Relaxed crystal structures

In2VAsSe6 (P2/c), relaxed in r2SCAN+rVV10:
{"group": "P2/c", "cell": {"a": 19.057, "b": 3.99, "c": 6.755, "beta": 96.92}, "sites": [["In", "4g", 0.203, 0.248, 0.4906], ["V", "2e", 0, 0.7315, 0.25], ["As", "2f", 0.5, 0.1881, 0.25], ["Se", "4g", 0.0685, 0.235, 0.4375], ["Se", "4g", 0.2694, 0.2532, 0.1763], ["Se", "4g", 0.4217, 0.2096, 0.8951]]}

In2VAsSe6 (P1), relaxed in r2SCAN+rVV10:
{"group": "P1", "cell": {"a": 6.879, "b": 6.936, "c": 26.282, "alpha": 88.29, "beta": 91.6, "gamma": 119.59}, "sites": [["In", "1a", 0.3333, 0.6667, 0], ["In", "1a", 0.6661, 0.3316, 0.0003], ["Se", "1a", 0.3141, -0.0057, 0.0521], ["Se", "1a", 0.006, 0.3082, 0.0522], ["Se", "1a", 0.6921, 0.6812, 0.0525], ["Se", "1a", 0.6855, 0.0028, 0.9484], ["Se", "1a", -0.006, 0.6885, 0.9469], ["Se", "1a", 0.3064, 0.3139, 0.9482], ["In", "1a", 0.3491, -0.0151, 0.1474], ["In", "1a", 0.011, 0.3258, 0.1475], ["In", "1a", 0.671, 0.645, 0.1479], ["In", "1a", 0.6526, 0.0082, 0.8532], ["In", "1a", -0.0101, 0.6696, 0.8515], ["In", "1a", 0.3327, 0.35, 0.8531], ["Se", "1a", 0.686, -0.0171, 0.1948], ["Se", "1a", 0.0158, 0.6522, 0.1957], ["Se", "1a", 0.3443, 0.3103, 0.1956], ["Se", "1a", 0.3186, 0.0144, 0.8049], ["Se", "1a", -0.0125, 0.3407, 0.8048], ["Se", "1a", 0.6536, 0.6832, 0.8045], ["V", "1a", 0.0318, 0.0743, 0.3784], ["V", "1a", 0.5315, 0.0927, 0.3836], ["V", "1a", -0.0003, 0.5622, 0.3835], ["V", "1a", 0.4987, 0.5355, 0.3796], ["Se", "1a", 0.1723, 0.4042, 0.3217], ["Se", "1a", 0.6787, 0.4026, 0.3208], ["Se", "1a", 0.1843, 0.905, 0.3247], ["Se", "1a", 0.6739, 0.8978, 0.3285], ["Se", "1a", 0.3484, 0.2253, 0.442], ["Se", "1a", 0.858, 0.2311, 0.4405], ["Se", "1a", 0.353, 0.7304, 0.4358], ["Se", "1a", 0.8452, 0.729, 0.4362], ["Se", "1a", 0.7204, 0.4141, 0.5564], ["Se", "1a", 1.0008, 0.9929, 0.5573], ["Se", "1a", 0.7181, 0.4003, 0.6889], ["Se", "1a", 1.0032, 0.9803, 0.6896], ["As", "1a", 0.0882, 0.7054, 0.5746], ["As", "1a", 0.0869, 0.6942, 0.6734], ["As", "1a", 0.7378, 0.9087, 0.6226], ["As", "1a", 0.5283, 0.4795, 0.6217]]}

In2VAsSe6 (Imma), relaxed in r2SCAN+rVV10:
{"group": "Imma", "cell": {"a": 7.954, "b": 7.821, "c": 32.567}, "sites": [["In", "4e", 0, 0.25, 0.2092], ["In", "4e", 0, 0.25, 0.5423], ["V", "4a", 0, 0, 0], ["V", "4d", 0.25, 0.25, 0.75], ["As", "8h", 0, -0.0301, 0.3306], ["In", "8i", 0.2252, 0.25, 0.0857], ["Se", "8h", 0, -0.0389, 0.2497], ["Se", "8h", 0, -0.0001, 0.0789], ["Se", "8h", 0, 0.022, 0.4125], ["Se", "8i", 0.2212, 0.25, 0.0003], ["Se", "8i", 0.2649, 0.25, 0.8293], ["Se", "8i", 0.274, 0.25, 0.1689]]}

In2VAsSe6 (Pc), relaxed in r2SCAN+rVV10:
{"group": "Pc", "cell": {"a": 9.792, "b": 7.846, "c": 6.79, "beta": 104.14}, "sites": [["V", "2a", 0.012, 0.1273, 0.004], ["As", "2a", 0.9941, 0.6323, 0.9981], ["Se", "2a", 0.8706, 0.1198, 0.286], ["Se", "2a", 0.8661, 0.6345, 0.2909], ["Se", "2a", 0.1514, 0.1157, 0.7245], ["Se", "2a", 0.1582, 0.6359, 0.7122], ["In", "2a", 0.4185, 0.1274, 0.7948], ["In", "2a", 0.4242, 0.6282, 0.7955], ["Se", "2a", 0.5554, 0.1209, 0.5122], ["Se", "2a", 0.5565, 0.6242, 0.5072]]}

In2VAsSe6 (P21/m), relaxed in r2SCAN+rVV10:
{"group": "P2_1/m", "cell": {"a": 6.918, "b": 3.808, "c": 18.889, "beta": 90.73}, "sites": [["In", "2e", 0.079, 0.25, 0.4], ["In", "2e", 0.4126, 0.25, 0.5944], ["V", "2e", 0.4298, 0.25, 0.0616], ["As", "2e", 0.7408, 0.25, 0.7891], ["Se", "2e", 0.0959, 0.25, 0.673], ["Se", "2e", 0.1113, 0.25, 0.1416], ["Se", "2e", 0.413, 0.25, 0.3303], ["Se", "2e", 0.4443, 0.25, 0.8519], ["Se", "2e", 0.7383, 0.25, 0.0046], ["Se", "2e", 0.7517, 0.25, 0.5008]]}

In2VAsSe6 (Pm), relaxed in r2SCAN+rVV10:
{"group": "Pm", "cell": {"a": 7.099, "b": 3.837, "c": 19.44, "beta": 84.37}, "sites": [["V", "1a", 0.409, 0, 0.0596], ["V", "1b", 0.5873, 0.5, 0.9418], ["As", "1a", 0.8115, 0, 0.7997], ["As", "1b", 0.1911, 0.5, 0.2039], ["Se", "1a", 0.0712, 0, 0.1362], ["Se", "1b", 0.9308, 0.5, 0.8656], ["Se", "1a", 0.4993, 0, 0.8543], ["Se", "1b", 0.5001, 0.5, 0.1449], ["Se", "1a", 0.7304, 0, 0.0067], ["Se", "1b", 0.2659, 0.5, 0.994], ["Se", "1a", 0.3082, 0, 0.322], ["Se", "1b", 0.8064, 0.5, 0.32], ["In", "1a", 0.9604, 0, 0.3908], ["In", "1b", 0.4658, 0.5, 0.3924], ["Se", "1a", 0.601, 0, 0.4779], ["Se", "1b", 0.0994, 0.5, 0.4783], ["In", "1a", 0.5198, 0, 0.6077], ["In", "1b", 0.0231, 0.5, 0.6082], ["Se", "1a", 0.1814, 0, 0.6739], ["Se", "1b", 0.6802, 0.5, 0.6721]]}

In2VAsSe6 (P21/m), relaxed in r2SCAN+rVV10:
{"group": "P2_1/m", "cell": {"a": 7.029, "b": 3.807, "c": 73.975, "beta": 90.14}, "sites": [["V", "2e", 0.9307, 0.25, 0.0751], ["As", "2e", 0.2462, 0.25, 0.0045], ["Se", "2e", 0.6234, 0.25, 0.0966], ["Se", "2e", 0.9561, 0.25, 0.022], ["Se", "2e", 0.2419, 0.25, 0.0611], ["V", "2e", 0.9362, 0.25, 0.1952], ["As", "2e", 0.2539, 0.25, 0.1242], ["Se", "2e", 0.6193, 0.25, 0.2152], ["Se", "2e", 0.9629, 0.25, 0.1415], ["Se", "2e", 0.2454, 0.25, 0.1807], ["V", "2e", 0.9237, 0.25, 0.9555], ["As", "2e", 0.2387, 0.25, 0.8849], ["Se", "2e", 0.6159, 0.25, 0.977], ["Se", "2e", 0.9489, 0.25, 0.9024], ["Se", "2e", 0.235, 0.25, 0.9415], ["V", "2e", 0.9184, 0.25, 0.8358], ["As", "2e", 0.2394, 0.25, 0.767], ["Se", "2e", 0.6087, 0.25, 0.8573], ["Se", "2e", 0.9443, 0.25, 0.7828], ["Se", "2e", 0.2281, 0.25, 0.8221], ["Se", "2e", 0.9175, 0.25, 0.2632], ["In", "2e", 0.5847, 0.25, 0.2811], ["Se", "2e", 0.2865, 0.25, 0.306], ["In", "2e", 0.88, 0.25, 0.3322], ["Se", "2e", 0.5612, 0.25, 0.3505], ["Se", "2e", 0.242, 0.25, 0.3917], ["In", "2e", 0.9234, 0.25, 0.4098], ["Se", "2e", 0.5047, 0.25, 0.436], ["In", "2e", 0.224, 0.25, 0.4614], ["Se", "2e", 0.9001, 0.25, 0.4795], ["Se", "2e", 0.5998, 0.25, 0.5205], ["In", "2e", 0.2761, 0.25, 0.5386], ["Se", "2e", 0.9951, 0.25, 0.564], ["In", "2e", 0.5767, 0.25, 0.5903], ["Se", "2e", 0.2578, 0.25, 0.6083], ["Se", "2e", 0.9409, 0.25, 0.6498], ["In", "2e", 0.6185, 0.25, 0.6673], ["Se", "2e", 0.2163, 0.25, 0.6942], ["In", "2e", 0.9079, 0.25, 0.7177], ["Se", "2e", 0.5891, 0.25, 0.7375]]}

In2Se3 (P21/m), no spin, relaxed in r2SCAN+rVV10:
{"group": "P2_1/m", "cell": {"a": 6.861, "b": 4.069, "c": 10.663, "beta": 70.37}, "sites": [["In", "2e", 0.8213, 0.25, 0.1183], ["In", "2e", 0.2258, 0.25, 0.4813], ["Se", "2e", 0.2377, 0.25, 0.0208], ["Se", "2e", 0.6546, 0.25, 0.3685], ["Se", "2e", 0.8413, 0.25, 0.6639]]}

In2VAsSe6 (P21/m), relaxed in r2SCAN+rVV10:
{"group": "P2_1/m", "cell": {"a": 6.643, "b": 3.83, "c": 19.563, "beta": 108.46}, "sites": [["V", "2e", 0.986, 0.25, 0.0635], ["Se", "2e", 0.2442, 0.25, -0.0004], ["Se", "2e", 0.7699, 0.25, 0.1549], ["Se", "2e", 0.7698, 0.25, 0.8474], ["As", "2e", 0.0009, 0.25, 0.7586], ["In", "2e", 0.5036, 0.25, 0.2393], ["Se", "2e", 0.241, 0.25, 0.3248], ["Se", "2e", 0.2507, 0.25, 0.6752], ["In", "2e", 0.042, 0.25, 0.429], ["Se", "2e", 0.7313, 0.25, 0.4905]]}

In2VAsSe6 (P-1), relaxed in r2SCAN+rVV10:
{"group": "P-1", "cell": {"a": 6.7, "b": 9.642, "c": 15.203, "alpha": 78.42, "beta": 89.92, "gamma": 83.71}, "sites": [["In", "2i", 0.049, 0.1876, 0.0372], ["In", "2i", 0.0503, 0.1876, 0.7832], ["In", "2i", 0.4473, 0.7901, 0.3369], ["In", "2i", 0.4457, 0.8046, 0.8307], ["V", "2i", 0.052, 0.172, 0.3087], ["V", "2i", 0.0496, 0.1588, 0.5261], ["As", "2i", 0.4545, 0.7832, 0.0905], ["As", "2i", 0.4603, 0.7875, 0.5896], ["Se", "2i", 0.1137, 0.6711, 0.3717], ["Se", "2i", 0.1112, 0.6804, 0.8389], ["Se", "2i", 0.1482, 0.6705, 0.6026], ["Se", "2i", 0.1589, 0.6521, 0.1096], ["Se", "2i", 0.221, 0.0046, 0.6767], ["Se", "2i", 0.2262, 0.0035, 0.9301], ["Se", "2i", 0.2358, 0.0026, 0.4375], ["Se", "2i", 0.2663, 0.0102, 0.2081], ["Se", "2i", 0.3389, 0.3392, 0.2818], ["Se", "2i", 0.334, 0.3278, 0.5153], ["Se", "2i", 0.3586, 0.355, 0.7757], ["Se", "2i", 0.3651, 0.3448, 0.0144]]}
